Relaxed structures: HfOs on amorphous SiO2

The learned potential PET-MAD made the oxide and the electrode by melting and quenching. DFT then relaxed the atoms toward forces of 0.1 eV/Å.

A periodic stack of oxide and electrode (Hf33O68Os33Si34), relaxed in r2SCAN:
168
Lattice="10.5 0 0 0 10.5 0 0 0 25.6328" pbc="T T T"
O 3.711 7.614 0.072
O 1.674 3.17 0.156
Si 2.113 7.306 0.191
O 8.75 8.842 0.324
O 6.316 7.716 0.426
O 1.72 5.759 0.521
O 8.318 3.231 0.601
Si 4.914 8.537 0.62
Si 2.825 2.407 0.962
O 6.354 1.508 1.163
Si 7.706 7.99 1.209
O 1.568 8.348 1.307
Si 7.711 2.202 1.712
O 8.456 6.598 1.685
O 2.056 1.249 1.788
O 3.584 3.362 2.032
O 8.752 1.038 2.186
O 4.681 8.788 2.221
O 7.244 8.641 2.643
Si 1.334 8.724 2.868
O 10.32 9.386 2.869
O 7.306 3.048 3.067
Si 8.605 6.288 3.249
Si 9.575 0.255 3.361
Si 1.848 0.999 3.375
Si 5.793 8.952 3.38
Si 3.484 3.447 3.641
O 1.768 7.361 3.647
O 2.228 9.921 3.561
O 0.305 1.219 3.83
O 9.511 5.018 3.848
O 6.006 10.477 3.933
O 2.653 4.782 3.974
O 7.171 6.108 4.019
O 2.78 2.064 4.179
O 9.477 7.342 4.189
O 4.977 3.47 4.266
Si 6.526 3.138 4.466
O 8.572 10.472 4.625
Si 2.301 6.205 4.667
O 5.393 8.138 4.689
Si 7.063 0.232 5.149
Si 9.968 6.044 5.085
O 6.845 1.837 5.421
O 3.56 6.625 5.524
O 7.096 4.138 5.643
Si 7.219 5.762 5.617
O 0.962 5.922 5.587
Si 4.795 7.534 6.151
O 8.757 6.039 6.255
O 6.101 6.477 6.467
O 6.547 10.075 6.532
Hf 4.452 0.51 7.251
Hf 7.05 2.663 7.634
Os 10.144 2.079 7.99
Hf 0.599 10.002 8.129
Os 0.574 4.524 8.356
Os 4.635 2.82 8.477
Hf 9.309 6.471 8.528
Hf 7.276 9.415 8.494
Os 1.387 7.339 8.612
Os 3.199 4.976 9.036
Hf 4.064 7.796 8.965
Os 8.396 1.037 9.342
Hf 1.907 2.419 9.314
Os 3.123 10.346 9.255
Hf 5.918 5.119 9.643
Os 9.496 8.8 9.956
Hf 9.229 3.593 10.064
Hf 5.787 1.389 10.269
Os 6.349 7.745 10.429
Hf 1.203 5.612 10.717
Hf 1.63 8.801 10.74
Os 8.132 6.134 10.992
Hf 10.398 0.706 11.146
Hf 3.735 3.671 11.424
Os 3.076 0.971 11.583
Hf 7.614 9.637 11.741
Os 6.626 3.997 11.938
Os 4.25 6.269 11.914
Os 0.96 2.993 11.97
Os 8.28 1.992 12.14
Hf 4.609 9.037 12.257
Hf 9.898 7.455 12.622
Os 9.396 4.661 12.709
Os 2.247 7.528 12.867
Hf 5.188 1.43 13.378
Hf 6.705 6.7 13.354
Hf 1.897 10.303 13.74
Hf 1.74 5.128 13.768
Os 4.662 4.379 13.859
Os 2.848 2.591 14.068
Hf 8.188 0.481 14.315
Hf 10.351 2.598 14.254
Hf 7.366 3.554 14.474
Os 6.13 9.155 14.62
Os 8.658 8.366 14.854
Hf 3.96 7.463 14.995
Os 0.821 7.944 15.065
Hf 9.464 5.759 15.244
Os 3.891 10.485 15.387
Os 6.278 1.346 15.843
Os 10.216 10.088 16.04
Os 1.414 1.316 16.079
Os 3.096 4.748 16.131
Os 5.673 4.986 16.126
Os 9.023 2.022 16.461
Hf 3.985 2.363 16.629
Hf 6.99 7.164 16.649
Os 1.51 6.444 16.784
Os 7.891 4.199 17.011
Hf 0.747 3.602 17.179
Os 5.04 8.904 17.203
Hf 2.27 9.498 17.353
Hf 7.553 10.255 17.367
Os 9.75 5.568 17.824
Hf 9.942 8.137 17.79
Hf 4.308 6.513 18.063
O 0.778 8.956 19.166
O 3.095 10.346 19.229
O 7.631 0.3 19.5
Si 4.492 9.293 19.5
O 5.316 6.752 19.834
O 4.473 4.45 19.944
Si 8.197 9.122 19.95
O 3.061 2.309 19.971
O 5.779 2.342 20.446
O 5.403 10.368 20.364
Si 2.64 0.827 20.467
Si 6.554 0.936 20.591
Si 4.328 3.034 20.698
Si 0.465 9.504 20.655
O 1.097 0.514 20.779
Si 5.058 5.642 20.92
O 3.822 8.635 20.937
O 9.398 9.643 20.937
O 7.148 8.472 21.05
O 3.494 0.586 21.824
O 6.298 5.037 21.846
O 1 8.523 21.846
O 7.365 0.979 22.002
O 3.83 5.894 21.996
O 3.926 3.304 22.252
Si 3.956 9.571 22.269
Si 6.74 8.46 22.621
O 5.463 9.451 22.887
Si 3.672 4.687 23.084
O 6.223 7.081 23.261
Si 6.32 5.489 23.439
O 8.11 8.745 23.425
Si 1.319 8.76 23.409
Si 7.571 1.488 23.524
O 2.851 9.305 23.45
O 8.418 2.865 23.58
O 2.221 4.704 23.781
O 4.944 4.888 24.108
O 0.084 9.611 24.08
O 6.098 1.613 24.195
O 7.592 5.11 24.381
O 1.388 7.47 24.383
O 8.426 0.523 24.505
Si 9.015 9.526 24.489
Si 8.656 3.936 24.78
O 10.18 4.52 24.803
Si 1.286 4.574 25.107
Si 5.387 1.096 25.55
O 3.947 1.817 25.613
O 5.113 10 25.593

A periodic stack of oxide and electrode (Hf33O68Os33Si34), relaxed in r2SCAN:
168
Lattice="10.5 0 0 0 10.5 0 0 0 26.8602" pbc="T T T"
O 3.335 0.27 0.122
O 1.007 6.022 0.331
O 2.518 3.844 0.428
O 4.827 8.716 0.943
O 9.786 7.843 1.122
Si 6.236 7.999 1.246
O 7.438 9.1 1.25
Si 3.842 9.9 1.363
O 1.327 1.667 1.559
Si 0.2 6.599 1.628
Si 2.235 3.019 1.802
O 9.637 10.467 1.753
Si 8.925 9.008 1.871
O 2.538 9.188 1.996
O 9.8 5.364 2.213
O 4.68 0.31 2.4
Si 10.472 1.213 2.36
O 3.61 2.665 2.534
O 9.649 2.616 2.554
O 6.153 7.17 2.652
O 1.395 3.968 2.799
O 1.139 7.184 2.836
Si 10.297 4.046 3.043
O 3.691 7.04 3.236
Si 2.465 8.064 3.171
Si 4.432 1.568 3.381
O 8.669 8.524 3.374
O 0.454 0.675 3.828
O 5.799 2.249 3.863
Si 5.147 6.981 3.991
O 2.559 8.966 4.53
O 3.59 0.988 4.645
O 7.492 4.187 4.563
O 10.067 4.255 4.617
O 5.269 5.694 4.928
Si 8.967 8.122 4.893
Si 6.57 2.956 5.1
O 8.925 6.515 5.104
O 5.254 8.212 5.07
O 10.437 8.841 5.147
Si 0.271 10.417 5.219
Si 8.752 4.902 5.325
Si 3.064 10.198 5.45
O 7.548 1.789 5.7
O 7.991 8.849 5.91
O 1.627 0.125 6.152
O 9.791 0.746 6.215
O 5.579 3.413 6.292
O 4.133 9.786 6.601
Si 4.851 8.143 6.733
O 8.665 4.489 6.86
Si 8.409 1.348 6.997
Hf 5.085 5.335 6.991
Hf 8.181 9.015 7.876
Hf 5.402 0.07 8.213
Hf 0.511 0.494 8.205
Os 4.686 2.679 8.162
Hf 0.785 6.672 8.288
Os 3.48 6.92 8.436
Hf 8.236 3.883 8.733
Os 6.054 7.849 8.78
Os 8.438 1.114 9.195
Os 2.987 1.456 9.399
Hf 3.107 4.433 9.476
Os 5.936 5.208 9.548
Os 10.251 8.796 9.54
Hf 2.354 9.055 9.874
Os 0.77 2.405 9.996
Os 10.309 4.761 10.067
Hf 8.343 6.69 10.102
Hf 5.811 2.106 10.485
Os 4.676 9.877 10.592
Os 1.592 6.579 10.77
Hf 7.368 9.496 10.785
Hf 4.687 7.157 11.197
Hf 10.482 0.369 11.399
Os 4.16 4.427 11.944
Hf 3.153 1.265 12.045
Os 9.538 3.021 12.045
Hf 7.073 4.575 11.955
Os 10.24 8.178 12.07
Os 7.854 1.28 12.247
Hf 1.467 3.87 12.186
Os 9.725 5.736 12.492
Os 7.576 7.431 12.701
Os 2.774 9.085 12.666
Hf 5.598 10.203 13.172
Os 5.287 2.472 13.422
Os 8.648 9.828 13.438
Hf 1.996 6.621 13.478
Hf 5.084 5.713 14.019
Os 0.815 9.461 14.226
Hf 0.314 1.612 14.303
Os 2.919 3.532 14.379
Os 7.669 5.249 14.566
Hf 7.681 2.581 14.662
Hf 9.565 7.387 14.693
Hf 10.322 4.434 14.833
Os 6.843 8.397 14.968
Hf 3.316 0.86 15.166
Hf 4.092 8.294 15.297
Os 5.926 0.416 15.925
Os 2.675 5.764 16.025
Hf 8.9 10.068 16.201
Hf 4.981 3.609 16.263
Os 5.788 6.332 16.534
Os 9.697 2.323 16.615
Hf 1.322 8.246 16.62
Os 1.098 0.416 16.667
Hf 1.833 3.103 16.843
Os 0.04 5.999 16.892
Os 8.361 7.303 16.974
Os 7.253 1.96 17.236
Hf 7.894 4.632 17.181
Os 3.389 9.697 17.4
Hf 6.127 8.773 17.615
Hf 3.855 6.649 18.101
Hf 4.751 1.159 18.217
O 10.257 3.348 19.428
O 7.91 4.633 20.078
O 5.314 5.992 20.406
O 4.319 1.194 20.55
Si 9.487 4.364 20.497
Si 0.131 2.283 20.677
O 10.016 8.491 20.728
O 10.204 0.731 20.764
O 1.749 2.375 20.776
Si 6.907 5.668 20.877
O 3.972 3.804 21.045
O 10.107 5.795 20.963
Si 3.273 2.381 21.211
O 7.785 6.982 21.2
Si 9.405 7.172 21.459
Si 10.145 9.858 21.62
O 9.772 3.259 21.704
Si 4.754 5.052 21.697
Si 4.379 0.444 22.086
O 3.582 9.545 22.102
O 6.306 4.823 22.181
O 8.781 9.809 22.549
O 0.98 9.712 22.553
O 3.438 1.677 22.673
O 3.791 5.638 22.816
O 5.761 0.354 22.909
O 9.59 7.446 23.079
Si 2.383 9.222 23.185
O 2.384 7.655 23.571
Si 8.723 8.67 23.755
O 10.1 1.635 24.018
Si 3.4 6.516 24.129
O 7.343 7.927 24.169
O 2.779 10.014 24.528
Si 5.962 0.474 24.553
O 4.778 7.172 24.662
O 7.458 1.06 24.841
Si 9.063 0.769 25.015
O 9.245 9.626 24.991
O 4.688 1.347 25.075
O 2.657 5.558 25.206
Si 6.092 7.944 25.223
Si 0.432 2.276 25.326
O 5.771 9.54 25.279
O 1.978 1.805 25.36
Si 3.201 0.76 25.469
O 0.547 3.888 25.57
O 9.821 1.495 26.311
Si 1.682 4.842 26.305
O 6.474 7.255 26.648

A periodic stack of oxide and electrode (Hf33O68Os33Si34), relaxed in r2SCAN:
168
Lattice="10.5 0 0 0 10.5 0 0 0 27.3746" pbc="T T T"
O 0.485 2.175 0.236
O 0.991 5.758 0.511
Si 10.46 7.01 0.645
Si 1.207 9.703 0.6
O 3.454 4.805 1.007
Si 3.576 3.174 1.099
O 6.017 8.702 1.12
O 0.849 8.253 1.167
O 9.268 6.86 1.729
O 1.373 0.258 1.811
Si 0.975 1.833 1.751
O 4.923 2.579 1.771
O 2.314 2.692 2.008
O 6.585 0.464 2.344
Si 6.352 9.355 2.552
O 10.266 2.104 2.801
Si 5.747 1.753 2.897
O 7.746 8.645 3.099
Si 8.818 7.412 3.182
O 5.018 9.182 3.488
O 6.779 2.81 3.58
O 8.088 6.166 3.924
O 4.766 1.151 4.036
O 10.194 7.638 4.074
Si 10.076 2.565 4.343
O 9.892 4.187 4.32
Si 4.297 10.187 4.592
O 2.673 10.451 4.793
Si 8.81 5.191 4.971
O 8.694 2.026 5.13
O 0.953 2.129 5.06
Si 7.223 2.862 5.142
O 1.684 5.979 5.195
Si 0.443 7.042 5.41
O 7.666 4.336 5.702
Si 1.991 1.09 5.78
O 5.881 2.53 5.961
O 4.814 9.61 6.01
O 9.631 6.125 6.088
O 3.797 7.173 6.213
O 3.257 1.906 6.404
Si 2.864 5.862 6.353
O 0.928 8.136 6.423
O 3.761 4.433 6.469
O 1.004 0.39 6.879
Si 4.525 2.877 6.852
Si 4.502 8.424 7.142
O 2.052 5.725 7.778
Hf 9.483 0.415 8.021
Hf 8.62 6.436 8.133
Hf 1.464 9.203 8.062
Os 6.02 7.142 8.534
Os 7.528 9.098 8.519
Hf 3.246 4.335 8.854
Os 5.651 2.857 9.064
Os 6.841 0.745 9.397
Os 3.666 8.762 9.403
Hf 8.689 2.971 9.534
Os 9.818 8.53 9.514
Hf 1.378 6.412 9.732
Os 0.515 1.097 9.994
Os 6.412 5.007 10.052
Os 4.244 6.378 10.208
Hf 3.833 0.966 10.268
Os 1.035 3.63 10.402
Os 9.398 5.4 10.367
Hf 7.262 7.804 10.787
Hf 1.552 9.316 11.201
Hf 8.943 0.212 11.295
Hf 6.376 2.7 11.646
Hf 3.315 3.94 11.879
Os 6.33 10.347 11.882
Os 9.852 7.484 12.002
Os 9.193 2.858 12.118
Os 2.498 6.93 12.176
Hf 4.535 8.565 12.156
Os 5.362 5.678 12.359
Hf 1.314 1.782 12.497
Hf 0.678 5.164 12.796
Hf 8.058 5.165 12.776
Os 4.142 1.277 12.946
Hf 8.058 8.626 13.655
Os 2.891 9.7 13.814
Os 9.639 0.594 13.944
Hf 7.089 1.164 14.155
Hf 0.688 8.124 14.203
Os 6.423 6.568 14.4
Hf 5.251 3.806 14.465
Os 2.375 3.26 14.561
Hf 3.369 6.276 14.567
Hf 9.957 3.304 14.745
Os 9.317 6.278 14.854
Hf 5.292 8.928 15.024
Hf 1.178 0.628 15.407
Hf 4.048 1.245 15.718
Os 1.232 5.345 15.937
Os 7.485 4.475 15.971
Os 9.246 9.588 16.094
Os 2.596 8.824 16.536
Os 6.872 10.298 16.511
Os 6.206 2.311 16.701
Os 3.809 4.151 16.765
Os 5.201 6.383 16.754
Hf 7.64 7.474 16.774
Os 0.331 7.797 16.88
Hf 8.823 1.762 16.979
Hf 1.55 2.917 17.308
Hf 9.611 5.085 17.369
Os 2.819 0.439 17.837
Hf 2.711 6.462 17.799
Hf 4.903 9.001 17.927
Os 4.204 2.331 18.395
Hf 6.28 4.441 18.355
Hf 0.337 10.099 18.369
Si 8.864 2.476 19.481
O 5.542 3.066 19.976
O 10.012 3.418 20.263
O 0.234 9.817 20.288
O 7.854 2.05 20.736
Si 6.279 2.168 21.126
O 5.591 0.676 21.288
O 0.046 7.497 21.549
O 1.075 5.023 21.6
Si 10.416 3.866 21.745
Si 0.046 9.13 21.703
O 9.116 9.623 22.274
Si 0.994 6.461 22.362
O 2.458 7.148 22.509
O 3.963 9.342 22.492
O 0.424 2.601 22.641
O 6.186 2.849 22.62
O 9.206 4.571 22.607
Si 5.248 10.314 22.64
O 1.29 9.479 22.716
O 6.542 9.384 22.995
Si 2.633 8.658 23.123
Si 8.085 9.56 23.494
O 4.916 0.908 23.803
O 0.331 6.201 23.831
Si 5.554 2.398 24.047
Si 9.639 5.113 24.094
O 8.126 0.448 24.316
Si 0.623 2.596 24.253
O 8.577 8.364 24.454
O 2.187 2.693 24.562
O 4.539 3.527 24.589
O 2.699 8.503 24.726
O 10.271 3.842 24.878
O 8.442 5.794 24.926
O 0.159 1.28 25.044
O 6.56 2.22 25.305
Si 3.227 3.431 25.524
Si 8.484 7.266 25.622
Si 7.505 0.988 25.71
O 2.609 4.871 25.913
O 4.852 8.772 26.102
Si 3.283 8.5 26.223
O 7.148 7.562 26.469
O 6.873 10.25 26.52
Si 10.187 1.202 26.585
O 9.787 7.296 26.581
O 8.637 1.593 26.677
O 3.513 2.642 26.928
Si 6.235 8.825 26.906
O 3.087 7.124 27.042
O 2.56 9.661 27.092
O 10.448 10.179 27.063
Si 2.525 5.65 27.332

A periodic stack of oxide and electrode (Hf33O68Os33Si34), relaxed in r2SCAN:
168
Lattice="10.5 0 0 0 10.5 0 0 0 26.0313" pbc="T T T"
Si 7.469 4.128 0.367
O 6.063 4.942 0.408
O 3.715 8.905 0.456
O 8.261 9.119 0.633
O 0.271 2.92 0.658
O 8.857 4.914 0.695
O 2.797 2.091 0.886
Si 4.552 5.343 0.888
O 0.857 5.429 1.312
Si 10.203 4.279 1.351
O 7.454 2.993 1.535
O 4.583 6.739 1.717
O 4.003 4.182 1.87
O 10.02 7.633 1.857
Si 3.677 8.079 1.871
O 5.255 1.866 2.008
Si 3.803 2.584 2.043
O 2.138 7.653 2.088
Si 8.849 8.717 2.088
Si 0.817 6.773 2.236
Si 6.548 2.472 2.771
O 9.519 9.992 2.842
O 9.874 4.048 2.943
O 7.651 8.128 3.008
O 4.17 8.989 3.115
O 0.852 1.28 3.436
O 3.288 2.176 3.509
O 7.317 1.334 3.667
O 0.701 6.214 3.765
O 6.117 3.638 3.863
Si 10.437 0.078 4.023
Si 0.252 4.7 4.143
Si 1.902 2.175 4.314
O 1.513 3.75 4.402
Si 7.367 7.796 4.577
Si 4.449 8.897 4.724
O 0.839 9.426 4.71
O 8.006 6.311 4.907
O 5.755 7.92 4.889
O 9.493 0.848 5.165
Si 7.984 1.41 5.157
O 4.781 10.358 5.395
Si 6.304 3.593 5.496
O 3.086 8.432 5.473
O 8.187 8.799 5.524
O 10.009 4.803 5.58
O 7.82 2.949 5.663
O 1.952 1.573 5.788
O 5.263 2.434 6.1
Si 1.629 8.941 6.105
Si 8.973 5.952 6.215
O 7.121 0.58 6.295
Si 5.501 0.842 6.439
O 6.081 4.858 6.438
Hf 8.669 9.007 7.441
Hf 0.943 1.442 7.501
Hf 0.978 5.081 7.933
O 5.105 0.822 8.024
Hf 6.479 5.957 8.145
Os 0.893 9.446 8.226
Os 9.172 6.576 8.324
Hf 4.655 2.934 8.753
Os 2.097 7.386 8.778
Os 2.01 2.976 9.235
Hf 3.076 0.274 9.516
Os 4.404 7.42 9.623
Os 6.965 8.271 9.648
Hf 6.416 0.443 9.901
Hf 9.871 3.038 10.222
Hf 9.681 8.535 10.249
Hf 3.21 5.201 10.338
Os 0.477 0.498 10.377
Os 5.806 4.793 10.504
Os 0.538 5.586 10.532
Hf 8.226 5.932 10.786
Os 4.457 1.941 11.199
Os 4.744 9.385 11.187
Os 8.585 0.703 11.302
Hf 2.126 8.166 11.359
Hf 2.035 2.903 11.971
Os 2.323 0.246 12.212
Hf 7.488 2.937 12.289
Hf 5.194 6.901 12.332
Hf 7.501 8.909 12.3
Os 10.178 7.293 12.579
Os 10.12 4.48 12.724
Os 10.36 9.796 12.732
Os 10.321 1.919 12.919
Os 6.044 0.821 13.013
Hf 4.722 4.056 13.06
Hf 1.992 5.817 13.519
Hf 8.129 6.079 13.768
Hf 4.205 9.559 13.899
Os 1.752 8.473 14.127
Os 3.849 1.84 14.272
Hf 8.3 0.516 14.471
Os 1.658 3.41 14.64
Os 6.719 8.484 14.823
Hf 1.198 0.62 14.906
Os 6.276 2.911 14.975
Os 3.937 6.919 15.003
Os 5.989 5.563 15.069
Hf 9.191 3.329 15.21
Hf 9.962 8.447 15.362
Os 10.368 5.796 15.455
Os 5.694 0.294 15.805
Hf 3.857 4.393 16.141
Os 7.956 6.8 16.358
Os 2.84 9.363 16.404
Os 0.737 2.78 16.803
Os 9.647 0.897 16.854
Hf 3.503 1.364 16.865
Hf 1.9 6.84 16.942
Hf 5.178 8.246 16.93
Hf 7.149 1.961 17.279
Os 6.854 4.578 17.311
Hf 8.031 9.409 17.432
Hf 9.515 4.724 17.912
O 3.07 5.189 17.951
Os 9.985 7.376 18.246
Hf 0.835 9.79 18.208
Hf 7.507 6.764 18.976
O 2.085 3.014 19.43
Si 3.074 4.401 19.378
Si 6.207 4.235 19.514
O 4.563 4.057 19.908
O 0.989 0.107 20.041
O 9.915 3.756 20.077
O 7.202 3.018 20.209
O 1.958 5.158 20.362
Si 1.054 3.781 20.494
O 9.21 1.285 20.693
O 6.502 5.551 20.695
Si 8.678 2.779 20.839
Si 9.896 7.759 20.761
O 8.29 7.173 21.011
Si 10.368 0.224 21.182
O 9.64 9.295 21.359
Si 7.19 6.398 21.926
O 1.071 3.26 22.006
O 0.082 7.106 22.214
O 8.567 3.113 22.4
O 6.235 7.558 22.518
O 0.406 0.736 22.651
O 7.839 5.515 23.092
O 2.313 5.143 23.299
Si 1.181 3.988 23.448
Si 8.589 4.166 23.608
Si 0.219 7.614 23.767
Si 6.116 8.555 23.79
O 1.011 9.035 23.849
O 10.168 4.418 23.906
O 4.769 9.513 23.887
Si 0.483 0.033 24.108
O 3.268 7.507 24.147
O 7.368 9.472 24.102
Si 2.541 6.145 24.548
O 9.291 7.843 24.522
O 1.827 3.095 24.608
O 1.011 6.631 24.814
O 9.53 10.495 24.811
O 7.746 3.603 24.876
Si 4.215 8.46 25.024
O 5.675 7.674 25.118
Si 8.616 9.208 25.085
O 1.353 0.746 25.272
O 3.45 5.476 25.72
Si 1.538 2.212 25.919

A periodic stack of oxide and electrode (Hf33O68Os33Si34), relaxed in r2SCAN:
168
Lattice="10.5 0 0 0 10.5 0 0 0 26.8054" pbc="T T T"
Si 0.772 0.374 0.125
O 5.795 4.585 0.169
Si 0.863 5.97 0.418
O 1.429 1.766 0.71
O 4.891 7.811 0.848
O 7.76 9.189 0.755
Si 0.479 3.078 0.954
O 1.04 4.564 1.22
O 1.051 9.692 1.193
O 0.545 7.125 1.507
Si 5.854 5.082 1.684
O 7.166 6.111 1.864
O 4.418 5.699 2.147
O 10.015 2.764 2.232
Si 4.232 7.326 2.235
Si 1.223 8.425 2.197
Si 7.787 9.644 2.283
O 6.494 0.138 2.395
O 2.765 7.963 2.435
O 9.191 10.406 2.601
O 6.492 4.091 2.851
Si 7.617 5.262 3.221
O 9.162 4.878 3.426
O 7.637 8.445 3.39
O 5.109 7.798 3.504
O 0.51 8.878 3.596
Si 9.978 3.497 3.692
Si 6.091 0.757 3.816
Si 10.215 10.288 3.886
O 4.588 1.262 4.017
O 0.852 0.922 4.139
O 7.17 1.818 4.301
O 0.983 3.522 4.319
Si 6.52 7.645 4.283
O 7.147 6.157 4.486
O 9.237 2.737 4.911
O 6.347 10.098 4.933
O 9.176 0.053 5.121
Si 1.22 2.136 5.205
Si 8.354 1.453 5.348
Si 4.096 1.149 5.585
O 2.78 2.019 5.597
O 6.089 7.906 5.88
O 4.037 10.021 5.941
Si 5.546 9.419 6.165
O 5.205 1.76 6.616
O 0.493 2.088 6.632
O 7.804 1.317 6.88
O 6.12 9.94 7.598
Si 6.283 1.227 7.782
Hf 1.914 6.784 7.978
Hf 8.218 7.136 7.951
Os 1.937 9.888 8.237
Os 10.461 8.487 8.272
Hf 1.165 2.056 8.513
Hf 8.683 -0.001 8.727
Os 10.091 5.896 9.242
Hf 4.549 3.234 9.457
Hf 8.124 3.909 9.496
Os 2.227 4.574 9.465
Os 3.516 0.668 9.769
Os 4.172 6.128 9.817
Os 6.631 6.168 9.827
Os 3.195 8.493 9.871
Os 6.714 1.612 9.997
Hf 5.774 9.211 10.03
Os 9.76 1.717 10.433
Os 8.675 8.088 10.387
Hf 0.512 9.911 10.473
Os 0.187 3.986 10.804
Hf 1.213 6.977 11.046
Os 1.978 1.939 11.295
Hf 6.045 4.755 11.905
Hf 8.072 10.235 11.94
Hf 4.944 1.496 12.032
Hf 9.038 5.639 12.054
Os 4.088 7.306 12.066
Hf 3.036 4.471 12.162
Os 6.885 7.556 12.216
Hf 8.113 2.618 12.384
Hf 2.822 9.745 12.438
Os 0.192 0.675 12.971
Os 5.503 9.498 13.001
Hf 0.353 3.404 13.636
Os 1.963 6.903 13.615
Hf 10.155 8.467 13.588
Os 2.672 2.12 13.692
Os 6.792 1.196 14.052
Os 5.048 3.418 14.081
Hf 4.885 6.2 14.318
Os 7.925 6.783 14.311
Os 3.665 8.575 14.788
Hf 7.679 4.136 14.949
Os 10.298 5.627 14.879
Os 2.491 4.579 14.982
Hf 4.444 0.64 15.138
Hf 9.117 1.102 15.187
Hf 7.019 9.096 15.2
Hf 1.552 10.333 15.31
Os 1.308 7.539 16.028
Os 2.49 2.267 16.447
Os 6.609 6.078 16.505
Os 10.002 3.766 16.648
Os 6.498 1.887 16.665
Hf 4.651 4.038 16.663
Hf 9.188 7.035 16.715
Os 3.904 6.697 16.793
Os 9.888 9.667 16.823
Os 5.201 9.25 17.163
Hf 1.699 5.438 17.617
Hf 0.443 1.467 17.831
Hf 4.362 1.104 18.039
Hf 7.547 3.973 17.963
Hf 2.535 8.543 17.989
Hf 7.577 10.402 17.981
Hf 5.793 6.919 18.649
Si 10.287 3.988 19.018
O 1.933 6.953 19.325
O 6.524 5.182 19.701
O 0.643 2.421 19.781
O 8.742 3.932 19.961
Si 7.635 4.825 20.816
Si 1.908 6.818 20.927
O 2.109 0.555 21.228
Si 1.053 1.84 21.25
O 8.313 6.197 21.315
O 2.817 5.526 21.415
O 2.426 8.315 21.432
O 0.442 6.554 21.539
O 9.29 8.617 21.518
O 10.14 1.062 21.652
O 6.951 3.972 22.012
Si 9.489 7.058 22.01
O 1.749 3.086 22.125
Si 2.071 9.712 22.183
Si 9.691 10.066 22.205
Si 2.851 4.293 22.505
O 4.339 3.575 22.574
O 0.596 9.617 22.894
O 8.275 10.381 22.906
Si 5.894 3.315 23.054
O 6.366 1.743 23.271
O 3.038 9.934 23.458
O 9.394 6.668 23.58
Si 7.639 0.954 23.919
O 2.55 5.09 23.93
O 8.843 1.984 24.335
O 6.058 3.984 24.502
O 2.006 7.769 24.522
Si 2.757 6.361 24.938
Si 2.494 9.315 24.865
O 4.327 6.732 25.147
Si 9.038 6.628 25.154
O 7.356 0.106 25.286
O 7.826 5.591 25.495
O 8.781 8.206 25.458
O 6.249 8.34 25.521
O 1.417 10.32 25.543
Si 6.909 4.29 25.83
Si 9.084 2.198 25.927
O 3.748 9.215 25.869
Si 7.566 9.136 25.972
O 10.253 6.087 26.065
Si 4.797 7.998 26.061
O 10.225 3.264 26.322
O 7.706 2.963 26.383
O 2.28 6.082 26.458
O 9.698 0.802 26.594
